Relaxed structures from a DFT study of one CO molecule in densified amorphous SiO2

They can include metastable forms, forms that only their symmetry keeps from distorting, and reference structures, such as a clean host or a free molecule. Many lattices were held, and may come from another functional. Learned potentials proposed many of the starting structures, and made any amorphous part.

A cell of the film with one added CO (1 C, 81 O and 40 Si atoms), relaxed in r2SCAN+rVV10:
122
Lattice="11.6422 0.1301 0.0149 0.13 11.452 -0.1312 0.0149 -0.1336 11.8548" pbc="T T T"
O 8.369 1.847 -0.001
Si 2.717 4.331 -0.018
Si 9.177 6.039 0.123
O 0.24 7.192 0.186
Si 2.764 1.509 0.284
Si 11.283 3.661 0.272
O 7.609 5.708 0.332
O 10.283 11.433 0.455
O 4.031 0.557 0.585
O 3.1 5.742 0.69
Si 5.651 11.475 0.744
O 3.165 3.001 0.814
Si 3.57 7.277 0.948
Si 6.681 4.536 0.986
O 1.482 0.956 1.086
O 5.182 7.415 1.074
Si 6.296 8.573 1.296
Si 7.817 1.92 1.517
O 9.66 6.821 1.467
O 5.602 10.044 1.539
O 6.425 1.105 1.671
Si 11.248 7.09 1.686
O 7.645 3.491 1.77
O 11.205 3.334 1.862
Si 10.083 11.522 2.049
O 5.682 4.906 2.221
O 0.282 5.647 2.314
O 2.94 7.853 2.33
O 2.288 10.379 2.397
Si 1.31 0.282 2.528
O 8.985 1.349 2.478
O 7.182 8.115 2.567
O 9.355 10.259 2.735
O 11.467 8.243 2.778
O 11.407 0.106 2.854
Si 11.368 4.447 3.045
Si 2.756 9.136 3.306
O 1.802 1.325 3.664
Si 5.856 4.412 3.772
O 9.969 4.676 3.81
O 5.744 2.805 4.036
O 0.929 3.841 3.995
Si 7.588 7.979 4.131
O 4.113 9.597 4.058
O 7.321 4.811 4.3
O 8.794 6.918 4.387
Si 0.12 8.279 4.359
O 1.639 8.835 4.443
Si 9.343 10.218 4.369
O 10.977 2.113 4.565
Si 0.918 2.341 4.57
O 4.667 5.116 4.598
Si 8.791 5.318 4.702
O 8.014 9.413 4.736
O 5.38 0.317 4.892
O 10.664 9.458 4.923
O 9.111 0.265 5.091
O 6.361 7.532 5.055
Si 5.417 1.886 5.323
O 11.698 7.053 5.279
Si 4.516 10.588 5.274
O 2.271 5.56 5.604
Si 10.18 1.305 5.703
Si 3.836 5.764 5.803
O 3.986 2.313 5.942
O 4.008 7.38 5.897
O 3.2 11.324 5.898
O 1.489 2.213 6.057
O 9.002 4.924 6.269
Si 5.442 8.033 6.277
Si 1.021 6.222 6.377
O 5.278 9.642 6.371
O 11.328 0.464 6.459
Si 2.801 1.403 6.544
O 6.413 2.106 6.563
O 9.463 2.347 6.685
O 0.33 4.984 7.138
O 4.366 5.207 7.249
C 8.91 7.874 7.306
Si 9.099 3.757 7.396
O 1.49 7.284 7.507
O 0.566 9.681 7.606
O 5.91 7.315 7.674
O 9.856 7.416 7.739
Si 11.346 11.152 7.734
O 9.748 10.73 7.787
O 2.689 1.34 8.139
Si 6.735 2.223 8.143
O 7.741 3.486 8.222
Si 5.016 6.153 8.407
O 7.385 0.789 8.522
Si 1.212 8.526 8.5
O 10.141 4.108 8.572
Si 11.692 4.543 8.639
Si 8.583 11.127 8.854
O 0.28 0.535 8.971
O 0.947 3.125 9.001
Si 1.497 1.609 9.203
O 5.526 2.593 9.185
O 2.584 9.083 9.177
O 3.885 6.877 9.303
O 5.811 5.197 9.433
O 7.752 9.819 9.376
O 0.252 5.583 9.727
O 0.144 8.159 9.674
Si 3.734 8.316 10.021
O 5.17 9.075 9.987
O 9.452 0.321 10.054
Si 5.201 3.869 10.155
O 3.597 4.079 10.436
Si 11.303 7.005 10.53
Si 6.618 9.598 10.519
O 2.263 1.412 10.613
O 9.674 6.831 10.71
O 6.385 11.068 11.17
O 10.962 2.159 11.313
Si 9.784 1.045 11.408
O 3.186 8.081 11.531
O 5.905 3.709 11.613
O 1.112 4.004 11.708
O 7.127 8.608 11.732
O 10.089 4.558 11.81

A cell of the film with one added CO (1 C, 81 O and 40 Si atoms), relaxed in r2SCAN+rVV10:
122
Lattice="11.6422 0.1301 0.0149 0.13 11.452 -0.1312 0.0149 -0.1336 11.8548" pbc="T T T"
O 8.463 1.641 0.003
Si 2.756 4.294 -0.026
Si 9.204 6.002 0.106
O 0.258 7.218 0.156
Si 2.769 1.491 0.324
Si 11.315 3.631 0.265
O 7.639 5.668 0.348
O 10.483 11.407 0.61
O 4.001 0.515 0.683
O 3.15 5.708 0.662
O 3.206 2.981 0.827
Si 5.634 11.437 0.763
Si 3.616 7.24 0.916
Si 6.743 4.467 0.997
O 1.456 0.995 1.119
O 5.216 7.366 1.156
Si 6.322 8.546 1.306
O 9.691 6.793 1.441
Si 7.868 1.825 1.497
O 6.441 1.072 1.645
O 5.623 10.009 1.558
O 7.758 3.411 1.689
Si 11.276 7.075 1.658
O 11.206 3.305 1.852
O 0.317 5.618 2.249
O 2.89 7.827 2.241
Si 10.141 11.497 2.17
O 5.774 4.749 2.28
O 2.197 10.345 2.317
O 8.979 1.282 2.535
O 7.278 8.121 2.531
Si 1.308 0.296 2.557
O 11.474 8.198 2.786
O 9.434 10.203 2.807
O 11.435 0.149 3.028
Si 11.403 4.433 3.013
Si 2.704 9.108 3.209
O 1.87 1.32 3.68
Si 5.959 4.235 3.824
O 10.017 4.679 3.791
O 0.989 3.831 3.929
O 4.064 9.622 3.907
O 5.966 2.626 4.132
Si 7.622 7.96 4.101
O 7.384 4.742 4.372
O 8.806 6.891 4.388
Si 0.154 8.208 4.364
O 1.663 8.79 4.41
Si 9.409 10.159 4.441
O 11.042 2.159 4.623
Si 0.989 2.36 4.572
O 4.683 4.818 4.616
Si 8.855 5.301 4.716
O 8.066 9.358 4.766
O 6.32 7.527 4.923
O 5.402 0.167 4.972
O 10.714 9.37 4.988
O 9.21 0.22 5.136
O 0.139 6.824 5.227
Si 4.388 10.518 5.207
Si 5.552 1.729 5.417
Si 10.252 1.303 5.734
O 2.262 5.3 5.685
O 3.969 7.106 5.724
Si 3.837 5.493 5.792
O 3.128 11.335 5.826
O 4.133 2.24 5.996
O 1.608 2.294 6.045
Si 5.324 7.863 6.132
O 9.139 4.953 6.278
O 4.912 9.414 6.282
Si 1.058 6.123 6.377
O 11.43 0.497 6.483
Si 2.864 1.407 6.542
O 6.543 1.848 6.685
O 9.486 2.341 6.688
O 7.206 10.402 7.019
O 0.278 4.971 7.18
O 4.403 5.049 7.26
Si 9.152 3.767 7.388
O 1.551 7.234 7.452
O 5.89 7.202 7.522
C 6.269 10.851 7.493
O 0.64 9.655 7.568
Si 11.445 11.14 7.736
O 9.841 10.775 7.808
O 2.759 1.329 8.136
O 7.722 3.592 8.112
Si 6.87 2.221 8.232
Si 5.047 6.068 8.356
Si 1.256 8.474 8.449
O 10.162 4.028 8.619
Si 0.066 4.36 8.66
O 7.747 1.006 8.857
O 0.388 0.495 8.983
O 1.003 3.094 9.009
Si 8.774 11.13 8.986
Si 1.578 1.585 9.214
O 5.613 2.572 9.216
O 3.912 6.83 9.212
O 2.617 9.024 9.155
O 5.844 5.183 9.445
O 7.866 9.865 9.493
O 0.14 8.092 9.577
O 0.28 5.533 9.756
Si 3.808 8.264 9.948
O 5.26 8.999 9.875
O 9.751 0.03 10.213
Si 5.244 3.847 10.165
O 3.634 4.034 10.427
Si 11.319 6.979 10.507
Si 6.646 9.582 10.519
O 2.326 1.381 10.633
O 9.691 6.793 10.687
O 6.292 11.028 11.158
O 11.021 2.121 11.316
Si 9.943 0.924 11.491
O 3.314 8.035 11.475
O 5.932 3.685 11.627
O 1.15 3.968 11.711
O 7.119 8.579 11.729
O 10.121 4.524 11.785

A cell of the film with one added CO (1 C, 81 O and 40 Si atoms), relaxed in r2SCAN+rVV10:
122
Lattice="11.6234 0.0906 0.259 0.0904 11.5433 0.0613 0.2577 0.0602 11.6599" pbc="T T T"
Si 0.658 8.557 0.166
O 5.468 3.92 0.678
O 4.159 6.954 0.744
O 9.704 5.783 1.038
O 8.397 1.254 1.125
O 1.074 3.263 1.099
Si 3.598 0.445 1.287
O 6.868 9.184 1.282
O 4.839 1.478 1.473
O 0.495 7.62 1.462
Si 4.884 3.045 1.914
O 4.054 10.546 1.941
O 2.301 1.072 2.035
O 9.683 3.319 2.236
Si 1.938 2.631 2.317
O 3.358 3.441 2.33
Si 9.328 4.913 2.355
Si 4.196 6.859 2.374
Si 9.141 1.814 2.452
O 9.095 9.809 2.532
O 7.741 5.056 2.567
O 10.299 0.677 2.735
O 2.647 6.466 2.721
Si 7.466 9.643 2.715
Si 1.396 7.503 2.806
O 1.993 9.001 2.923
O 5.327 5.888 2.968
O 4.465 8.303 3.083
Si 3.478 9.589 3.086
O 5.814 3.362 3.203
O 6.902 11.05 3.378
Si 6.449 4.837 3.497
Si 10.022 10.768 3.468
O 10.112 5.531 3.613
O 8.089 1.78 3.713
O 1.129 2.699 3.705
O 7.08 8.496 3.797
O 0.51 6.983 4.024
O 11.293 10.044 4.116
Si 7.635 0.393 4.447
O 3.381 10.499 4.4
Si 10.787 6.381 4.799
O 9.089 11.104 4.752
O 0.77 0.377 4.977
O 6.97 4.965 5.021
C 3.195 5.184 5.006
Si 0.875 1.976 5.139
O 9.837 7.58 5.336
Si 6.477 8.634 5.289
Si 0.246 10.452 5.298
O 2.148 4.951 5.385
O 5.51 9.883 5.58
O 5.725 7.285 5.765
O 1.223 9.274 5.79
Si 4.181 10.766 5.76
O 7.008 0.502 5.916
O 4.328 0.797 5.866
O 11.062 5.381 6.034
O 2.11 2.243 6.13
O 11.174 2.706 6.061
O 7.736 8.863 6.269
O 3.284 7.818 6.392
O 4.453 3.291 6.531
O 8.924 3.907 6.516
Si 7.674 4.936 6.484
Si 8.899 7.806 6.636
Si 3.57 1.946 6.707
Si 10.529 4.024 6.74
O 10.815 10.707 6.753
Si 2.319 8.992 6.917
O 8.252 6.372 7.006
Si 4.686 7.298 7.011
O 3.26 10.314 7.026
Si 7.13 0.187 7.51
O 6.561 4.484 7.547
O 4.351 5.815 7.492
Si 4.966 4.347 7.643
O 9.672 8.558 7.844
Si 9.963 10.164 7.996
O 8.627 11.08 8.034
O 6.878 1.671 8.132
O 5.279 8.231 8.198
O 6.063 10.756 8.184
O 3.425 1.511 8.272
O 10.914 4.113 8.314
O 1.689 8.541 8.326
O 0.916 6.004 8.644
O 4.386 3.782 9.035
Si 5.517 9.547 9.129
Si 1.635 7.277 9.337
O 10.824 10.304 9.341
Si 11.399 5.088 9.513
Si 3.912 2.33 9.583
Si 6.767 2.053 9.702
O 4.068 9.955 9.735
O 3.143 7.05 9.914
O 6.992 3.605 10.038
O 1.493 11.072 10.03
O 10.095 5.864 10.103
O 5.262 1.659 10.202
O 6.607 9.208 10.305
O 7.954 1.234 10.363
O 0.527 4.15 10.42
O 5.332 5.705 10.445
O 2.716 2.617 10.624
O 0.661 7.642 10.566
Si 11.53 10.935 10.639
Si 2.886 10.495 10.692
O 10.54 0.686 11.003
Si 6.447 4.71 11.074
Si 3.924 6.209 11.069
Si 1.839 3.814 11.297
O 8.779 7.905 11.283
O 3.453 0.189 11.423
Si 8.955 0.549 11.392
O 7.743 5.567 11.428
Si 9.164 6.321 11.357
Si 7.783 9.187 11.441
O 8.686 10.523 11.372
O 2.848 5.068 11.487
O 2.408 9.279 11.68
O 11.489 9.933 11.94

A cell of the film with one added CO (1 C, 81 O and 40 Si atoms), relaxed in r2SCAN+rVV10:
122
Lattice="11.6234 0.0906 0.259 0.0904 11.5433 0.0613 0.2577 0.0602 11.6599" pbc="T T T"
Si 0.679 8.509 0.194
O 11.227 9.809 0.353
O 5.492 3.905 0.685
O 4.121 6.862 0.795
O 1.087 3.177 1.025
O 9.686 5.798 1.05
O 8.372 1.247 1.167
Si 3.621 0.414 1.296
O 6.869 9.185 1.307
O 4.86 1.452 1.459
O 0.539 7.518 1.452
Si 4.896 3.018 1.905
O 4.089 10.518 1.951
O 2.33 1.038 2.057
O 9.658 3.334 2.242
Si 1.947 2.603 2.272
O 3.364 3.417 2.292
Si 9.306 4.928 2.364
Si 4.168 6.798 2.426
Si 9.128 1.828 2.478
O 7.717 5.07 2.58
O 9.113 9.828 2.557
Si 7.482 9.658 2.729
O 10.298 0.706 2.762
O 2.639 6.408 2.83
Si 1.408 7.467 2.822
O 1.997 8.971 2.878
O 5.27 5.825 3.063
O 4.464 8.262 3.083
Si 3.482 9.551 3.074
O 5.823 3.32 3.201
O 6.917 11.065 3.39
Si 6.44 4.798 3.518
Si 10.033 10.795 3.495
O 1.095 2.705 3.632
O 10.099 5.545 3.618
O 8.092 1.796 3.752
O 7.096 8.513 3.811
O 0.482 7.043 4.039
O 11.321 10.111 4.152
O 3.35 10.448 4.392
Si 7.638 0.401 4.472
Si 10.769 6.421 4.787
O 9.095 11.118 4.78
O 6.952 4.947 5.038
O 0.801 0.434 5.061
Si 0.895 2.044 5.1
O 9.794 7.602 5.311
Si 6.477 8.658 5.293
Si 0.255 10.508 5.345
O 5.506 9.908 5.565
O 4.292 0.827 5.739
Si 4.168 10.783 5.726
O 5.725 7.304 5.751
O 1.213 9.314 5.827
O 7 0.491 5.938
O 2.162 2.417 6.015
O 11.195 2.784 6.017
O 11.11 5.433 6.016
O 7.721 8.886 6.296
O 4.532 3.328 6.436
O 3.281 7.851 6.363
O 8.938 3.947 6.475
Si 7.675 4.955 6.489
Si 3.603 2.014 6.589
Si 8.889 7.827 6.633
Si 10.536 4.088 6.705
O 10.821 10.745 6.805
Si 2.336 9.024 6.923
O 8.251 6.391 7.004
Si 4.672 7.312 6.984
O 3.277 10.349 7.019
O 4.328 5.819 7.419
Si 7.13 0.167 7.529
Si 4.975 4.369 7.59
O 6.574 4.519 7.57
O 9.699 8.552 7.83
Si 9.966 10.155 8.031
O 3.469 1.536 8.143
O 6.912 1.659 8.14
O 8.606 11.029 8.066
O 5.261 8.228 8.191
O 6.044 10.757 8.201
O 0.491 1.493 8.347
O 10.886 4.205 8.281
O 1.737 8.557 8.342
C 10.981 1.556 8.503
O 0.934 6.025 8.641
O 4.372 3.796 8.969
Si 5.495 9.538 9.133
Si 1.661 7.288 9.341
O 10.797 10.261 9.403
Si 3.905 2.331 9.484
Si 11.398 5.13 9.504
Si 6.761 2.042 9.703
O 4.044 9.937 9.739
O 3.155 7.038 9.941
O 6.985 3.594 10.033
O 10.105 5.902 10.115
O 1.466 11.013 10.099
O 5.234 1.662 10.151
O 6.574 9.197 10.323
O 7.929 1.229 10.41
O 0.506 4.137 10.381
O 2.679 2.576 10.501
O 5.33 5.687 10.455
O 0.671 7.646 10.559
Si 2.88 10.461 10.726
Si 11.506 10.872 10.715
O 10.527 0.63 11.094
Si 6.452 4.696 11.073
Si 3.915 6.163 11.083
Si 1.829 3.758 11.228
O 8.753 7.907 11.289
O 3.455 0.161 11.439
Si 8.928 0.536 11.436
O 2.844 5.002 11.444
O 7.749 5.554 11.419
Si 9.156 6.33 11.362
O 8.656 10.514 11.39
Si 7.753 9.182 11.455
O 2.426 9.239 11.716

A cell of the film with one added CO (1 C, 81 O and 40 Si atoms), relaxed in r2SCAN+rVV10:
122
Lattice="11.6234 0.0906 0.259 0.0904 11.5433 0.0613 0.2577 0.0602 11.6599" pbc="T T T"
Si 0.642 8.559 0.162
O 5.56 3.89 0.686
O 4.172 6.916 0.809
O 8.307 1.23 1.02
O 9.742 5.696 1.02
O 1.136 3.264 1.115
O 6.882 8.983 1.258
Si 3.639 0.481 1.355
O 0.472 7.611 1.448
O 4.9 1.497 1.546
Si 4.972 3.077 1.961
O 4.088 10.574 1.994
O 2.371 1.13 2.131
O 9.515 3.249 2.284
O 3.442 3.497 2.348
Si 9.01 1.715 2.389
Si 2.015 2.7 2.353
Si 9.321 4.879 2.363
Si 4.15 6.861 2.439
O 9.097 9.64 2.546
O 7.754 5.201 2.57
O 10.183 0.59 2.656
Si 7.463 9.427 2.696
O 2.602 6.477 2.79
Si 1.365 7.535 2.8
O 1.966 9.033 2.862
O 5.263 5.908 3.091
O 4.42 8.32 3.12
Si 3.443 9.613 3.097
O 5.908 3.449 3.239
O 6.837 10.812 3.331
Si 9.985 10.687 3.437
Si 6.494 4.951 3.543
O 7.908 1.54 3.58
O 10.194 5.427 3.607
O 1.17 2.837 3.712
O 7.036 8.311 3.795
O 0.425 7.123 4.011
O 11.305 10.105 4.131
Si 7.538 0.171 4.39
O 3.254 10.514 4.411
O 9.038 10.985 4.715
Si 10.79 6.374 4.774
O 0.784 0.494 4.925
O 7.081 5.219 5.031
Si 0.867 2.093 5.122
O 9.681 7.438 5.286
Si 6.396 8.593 5.261
Si 0.232 10.591 5.297
O 5.375 9.809 5.503
O 7.166 2.774 5.722
Si 4.111 10.774 5.739
O 4.264 0.815 5.807
O 5.655 7.268 5.808
O 6.891 0.194 5.867
O 1.124 9.386 5.886
C 8.159 2.3 6.024
O 11.143 2.82 6.011
O 11.289 5.461 6.016
O 2.086 2.371 6.131
O 7.674 8.943 6.193
O 3.19 7.856 6.339
O 4.464 3.319 6.478
O 9.04 4.338 6.638
Si 7.656 5.189 6.556
Si 8.849 7.909 6.591
Si 3.553 1.995 6.655
O 10.789 10.966 6.726
Si 10.644 4.17 6.753
Si 2.274 9.039 6.938
Si 4.559 7.292 6.996
O 3.238 10.345 7.044
O 8.104 6.612 7.191
O 4.19 5.8 7.427
O 6.51 4.627 7.536
Si 7.148 11.594 7.545
Si 4.92 4.386 7.602
O 9.765 8.68 7.664
Si 9.991 10.271 7.933
O 8.588 11.062 8.04
O 6.742 1.544 8.076
O 3.411 1.536 8.214
O 5.13 8.174 8.228
O 6.025 10.624 8.187
O 11.074 4.125 8.308
O 1.741 8.56 8.376
O 1.027 6.001 8.672
O 4.384 3.79 9.002
Si 5.455 9.462 9.162
O 10.863 10.334 9.279
Si 1.702 7.288 9.373
Si 3.888 2.338 9.535
Si 11.495 5.098 9.526
Si 6.704 1.974 9.643
O 4.06 9.975 9.808
O 6.961 3.526 9.972
O 3.193 7.07 9.988
O 10.168 5.857 10.073
O 1.492 11.111 10.073
O 5.204 1.631 10.183
O 7.892 1.126 10.265
O 6.575 9.082 10.3
O 0.556 4.164 10.464
O 5.376 5.684 10.477
O 2.699 2.605 10.583
O 0.682 7.633 10.569
Si 11.523 10.937 10.617
Si 2.877 10.529 10.756
O 10.476 0.65 10.967
Si 6.489 4.645 11.039
Si 3.973 6.191 11.112
O 8.809 7.827 11.242
Si 8.889 0.479 11.323
Si 1.877 3.804 11.308
O 7.825 5.453 11.35
Si 9.219 6.25 11.33
Si 7.775 9.075 11.411
O 8.629 10.447 11.358
O 3.436 0.214 11.507
O 2.907 5.035 11.494
O 2.384 9.301 11.715
O 11.456 9.916 11.902

A cell of the film with one added CO (1 C, 81 O and 40 Si atoms), relaxed in r2SCAN+rVV10:
122
Lattice="11.6234 0.0906 0.259 0.0904 11.5433 0.0613 0.2577 0.0602 11.6599" pbc="T T T"
Si 0.704 8.545 0.231
O 11.252 9.831 0.305
O 5.443 4.059 0.539
O 4.232 7.024 0.758
O 9.809 5.786 0.995
O 8.419 1.225 1.161
O 1.089 3.497 1.216
Si 3.593 0.578 1.257
O 4.841 1.624 1.348
O 6.912 9.105 1.287
O 0.567 7.657 1.562
Si 4.919 3.192 1.787
O 2.3 1.253 1.958
O 4.029 10.74 2.051
O 9.659 3.339 2.226
O 3.431 3.595 2.309
Si 9.432 4.956 2.336
Si 2.002 2.795 2.362
Si 4.266 6.982 2.392
Si 9.156 1.821 2.476
O 9.112 9.807 2.518
O 7.87 5.277 2.579
Si 7.492 9.603 2.718
O 10.319 0.69 2.765
O 2.748 6.568 2.808
Si 1.476 7.575 2.906
O 5.966 3.513 2.992
O 5.389 6.012 3.021
O 2.037 9.093 3.033
O 4.527 8.452 3.059
Si 3.514 9.718 3.17
O 6.891 11.007 3.337
Si 6.558 4.967 3.444
Si 9.988 10.786 3.489
O 10.301 5.508 3.57
O 8.107 1.802 3.727
O 1.274 2.781 3.799
O 7.114 8.48 3.831
O 4.386 1.622 3.992
O 0.604 7.018 4.121
C 5.484 1.412 4.19
O 11.235 10.03 4.155
Si 7.527 0.432 4.439
O 3.452 10.568 4.536
O 9.009 11.124 4.723
Si 10.888 6.348 4.812
O 0.77 0.371 4.909
O 7.033 4.963 4.99
Si 0.917 1.955 5.157
O 9.851 7.476 5.338
Si 6.506 8.606 5.322
Si 0.228 10.466 5.305
O 5.535 9.84 5.67
O 5.713 7.263 5.761
O 1.204 9.288 5.803
O 7.058 0.42 5.989
O 11.188 5.325 6.03
Si 4.202 10.689 5.953
O 11.2 2.671 6.062
O 2.105 2.117 6.224
O 4.378 0.664 6.312
O 7.771 8.812 6.297
O 3.239 7.761 6.39
O 8.975 3.921 6.514
Si 7.701 4.922 6.475
O 4.394 3.219 6.612
Si 8.94 7.76 6.646
Si 10.582 3.999 6.746
O 10.821 10.759 6.78
Si 3.521 1.887 6.916
Si 2.26 8.916 6.938
O 8.261 6.346 7.049
Si 4.66 7.267 6.998
O 3.234 10.191 7.15
O 4.33 5.773 7.442
O 6.547 4.438 7.479
Si 7.161 0.135 7.572
Si 4.955 4.322 7.652
O 9.752 8.531 7.815
Si 10 10.14 8.017
O 8.649 11.02 8.123
O 6.92 1.634 8.165
O 5.261 8.197 8.187
O 10.975 4.081 8.321
O 1.595 8.485 8.331
O 6.095 10.707 8.255
O 3.3 1.59 8.497
O 0.993 5.958 8.691
O 4.419 3.829 9.096
Si 5.532 9.48 9.159
Si 1.656 7.26 9.381
O 10.86 10.254 9.366
Si 11.459 5.05 9.526
Si 6.83 2.106 9.707
Si 3.953 2.404 9.732
O 4.101 9.909 9.794
O 3.196 7.139 9.9
O 7.03 3.685 9.957
O 10.154 5.855 10.075
O 1.517 11.032 10.06
O 5.335 1.717 10.241
O 6.624 9.099 10.32
O 8.046 1.357 10.397
O 0.584 4.126 10.448
O 5.395 5.856 10.377
O 0.725 7.588 10.655
Si 2.918 10.483 10.725
Si 11.554 10.892 10.666
O 2.845 2.725 10.86
O 10.565 0.641 11.032
Si 6.495 4.818 10.969
Si 3.99 6.315 11.061
Si 9.246 6.341 11.334
O 8.878 7.93 11.266
O 8.625 10.552 11.347
O 3.484 0.204 11.414
Si 8.975 0.556 11.41
Si 1.885 3.935 11.389
O 7.809 5.612 11.396
Si 7.814 9.159 11.441
O 2.874 5.214 11.484
O 2.444 9.293 11.749

A cell of the film with one added CO (1 C, 81 O and 40 Si atoms), relaxed in r2SCAN+rVV10:
122
Lattice="11.6575 -0.2439 0.1905 -0.2482 11.7845 -0.1265 0.1936 -0.1264 11.6049" pbc="T T T"
O 1.231 5.713 0.182
O 7.472 7.854 0.214
O 2.828 9.868 0.224
Si 7.08 6.264 0.285
Si 1.675 10.972 0.271
O 4.503 2.819 0.378
Si 10.784 9.188 0.404
O 5.322 9.274 0.582
O 5.643 0.548 0.823
O 3.496 7.469 0.77
O 8.128 5.208 0.92
Si 4.217 6.049 0.95
O -0.091 8.197 0.924
Si 9.705 4.92 0.993
Si 3.839 8.999 1.11
O 10.17 3.382 1.277
O 5.793 6.182 1.292
O 9.867 9.889 1.547
Si 5.061 1.874 1.562
Si 1.597 5.387 1.735
O 1.464 11.298 1.818
O 0.011 1.498 2.044
O 1.013 3.918 2.046
O 3.206 5.268 1.965
O 10.204 5.926 2.165
Si 11.302 2.83 2.315
O 6.251 2.605 2.393
Si 11.24 7.129 2.473
O 3.876 1.559 2.626
O 0.946 6.561 2.674
O 3.701 9.252 2.71
Si 0.778 0.361 2.929
Si 10.061 9.793 3.169
C 6.927 8.221 3.261
O 7.673 7.38 3.442
O 10.593 8.262 3.469
O 10.665 3.11 3.747
O 11.148 10.88 3.681
Si 6.504 3.325 3.824
O 5.594 4.654 3.877
O 8.686 10.259 3.892
O 8.084 3.634 4.016
O 4.468 7.084 3.993
O 1.756 0.927 4.078
Si 3.289 1.439 4.142
Si 3.642 8.481 4.132
O 8.992 1.169 4.351
Si 9.332 2.743 4.547
O 2.076 8.18 4.502
Si 4.947 5.783 4.838
Si 8.238 11.528 4.816
O 3.214 2.841 4.922
O 6.869 -0.185 5.027
O 4.288 0.488 5.009
O 6.117 2.354 5.066
O 4.338 9.365 5.311
O 0.959 4.069 5.508
O 3.588 5.242 5.548
Si 5.764 0.865 5.591
Si 2.568 3.999 5.829
O 6.159 6.236 5.825
Si 1.235 8.062 5.88
O 9.826 3.137 6.027
O 11.326 7.354 6.015
O 8.873 6.172 6.177
O 8.925 11.327 6.253
Si 11.271 3.604 6.633
O 1.472 9.518 6.579
Si 7.386 6.179 6.873
Si 10.298 6.447 6.923
O 1.932 6.971 6.871
Si 4.801 9.328 6.86
O 6.391 9.578 7.057
O 5.807 0.869 7.214
O 10.998 5.047 7.285
O 2.627 3.732 7.425
O 4.396 7.862 7.449
O 11.561 2.452 7.702
O 7.117 4.885 7.808
O 7.463 7.452 7.834
O 4.198 10.542 7.757
Si 9.101 11.383 7.844
Si 3 7.292 8.063
Si 1.421 9.671 8.2
Si 7.279 8.969 8.278
O 10.89 -0.03 8.354
O 9.982 7.118 8.375
O 8.588 9.937 8.416
Si 5.084 0.145 8.473
O 8.477 0.843 8.573
O 1.755 11.119 8.7
O 3.197 5.899 8.844
O 11.553 9.104 8.753
Si 11.422 1.418 8.917
Si 2.475 4.421 8.869
O 2.412 8.566 8.884
O 3.862 1.08 8.971
Si 7.092 4.377 9.334
O 1.212 1.656 9.406
O 0.953 4.622 9.388
O 8.365 3.405 9.515
Si 10.876 7.86 9.482
Si 2.441 0.656 9.603
O 5.781 3.47 9.652
O 6.519 8.855 9.705
O 6.041 -0.089 9.772
Si 8.756 1.875 9.812
O 0.387 7.116 9.82
O 3.163 3.418 9.93
O 10.357 1.878 10.055
O 7.092 5.637 10.357
Si 0.429 5.663 10.51
Si 4.554 3.633 10.693
O 10.1 8.476 10.776
O 7.89 1.334 11.068
Si 6.846 0.097 11.191
O 2.607 0.361 11.185
O 10.561 5.147 11.164
O 4.452 5.167 11.15
Si 6.837 9.036 11.286
O 0.456 10.318 11.259
O 7.468 10.536 11.396

A cell of the film with one added CO (1 C, 81 O and 40 Si atoms), relaxed in r2SCAN+rVV10:
122
Lattice="11.6575 -0.2439 0.1905 -0.2482 11.7845 -0.1265 0.1936 -0.1264 11.6049" pbc="T T T"
O 1.25 5.691 0.203
O 7.495 7.868 0.246
O 2.866 9.877 0.213
Si 7.109 6.275 0.305
Si 1.681 10.948 0.278
O 4.485 2.84 0.376
Si 10.797 9.143 0.412
O 5.356 9.278 0.648
O 5.614 0.563 0.775
O 3.516 7.48 0.793
C 9.495 0.483 0.911
O 8.158 5.212 0.937
O -0.07 8.163 0.94
Si 9.736 4.924 1.022
Si 4.244 6.064 0.968
Si 3.855 9.012 1.128
O 10.237 3.397 1.302
O 5.82 6.186 1.308
Si 5.045 1.879 1.544
O 9.855 9.804 1.555
O 8.815 0.731 1.792
Si 1.63 5.394 1.759
O 1.47 11.236 1.836
O 0.123 1.508 2.02
O 3.238 5.276 1.982
O 1.052 3.935 2.117
O 10.219 5.917 2.213
Si 11.359 2.823 2.341
O 6.245 2.594 2.373
Si 11.263 7.12 2.503
O 3.863 1.559 2.61
O 0.976 6.567 2.696
O 3.698 9.277 2.723
Si 0.801 0.337 2.93
Si 10.044 9.765 3.179
O 10.613 8.251 3.5
O 11.108 10.897 3.651
O 10.689 2.998 3.769
Si 6.526 3.302 3.804
O 5.643 4.649 3.868
O 4.487 7.092 3.94
O 8.654 10.22 3.874
O 8.116 3.576 3.988
O 1.77 0.888 4.092
Si 3.294 1.43 4.134
Si 3.649 8.475 4.129
O 9.008 1.131 4.523
O 2.086 8.175 4.512
Si 9.348 2.705 4.585
Si 4.984 5.802 4.794
O 3.223 2.829 4.924
Si 8.234 11.457 4.859
O 6.619 11.562 4.944
O 4.301 0.47 4.976
O 6.132 2.332 5.044
O 4.361 9.34 5.31
O 0.989 4.095 5.49
O 3.633 5.246 5.518
Si 5.763 0.853 5.583
Si 2.599 4.016 5.814
O 6.199 6.306 5.753
Si 1.239 8.06 5.888
O 9.845 3.198 6.034
O 11.332 7.344 6.034
O 8.891 6.139 6.194
O 8.938 11.137 6.268
Si 11.31 3.613 6.625
O 1.461 9.523 6.578
Si 7.386 6.229 6.844
Si 10.312 6.425 6.943
O 1.951 6.977 6.876
Si 4.778 9.343 6.869
O 6.346 9.651 7.137
O 5.745 0.892 7.204
O 11.048 5.044 7.308
O 2.645 3.768 7.416
O 4.402 7.876 7.476
O 11.614 2.422 7.652
O 4.099 10.565 7.698
O 7.009 4.981 7.8
O 7.498 7.526 7.767
Si 9.091 11.354 7.848
Si 3.001 7.309 8.08
Si 1.4 9.679 8.199
Si 7.253 8.996 8.317
O 10.868 -0.029 8.364
Si 5 0.15 8.436
O 8.451 0.862 8.446
O 9.983 7.078 8.399
O 8.552 9.963 8.519
O 11.535 9.08 8.741
O 1.69 11.132 8.716
Si 11.395 1.432 8.899
Si 2.474 4.44 8.867
O 3.191 5.919 8.866
O 2.403 8.588 8.887
O 3.795 1.09 8.964
Si 7.049 4.431 9.309
O 8.318 3.444 9.384
O 0.952 4.624 9.394
O 1.151 1.665 9.461
Si 10.884 7.835 9.49
Si 2.386 0.664 9.624
O 5.757 3.509 9.648
O 5.956 -0.139 9.722
Si 8.687 1.911 9.678
O 6.496 8.789 9.737
O 0.413 7.114 9.835
O 3.151 3.438 9.934
O 10.281 1.946 9.96
O 7.112 5.653 10.374
Si 0.449 5.661 10.529
Si 4.539 3.661 10.698
O 10.109 8.441 10.786
O 7.774 1.371 10.904
Si 6.778 0.104 11.114
O 2.58 0.354 11.2
O 4.456 5.193 11.162
O 10.58 5.163 11.191
Si 6.839 9.034 11.305
O 0.468 10.275 11.273
O 7.424 10.56 11.335
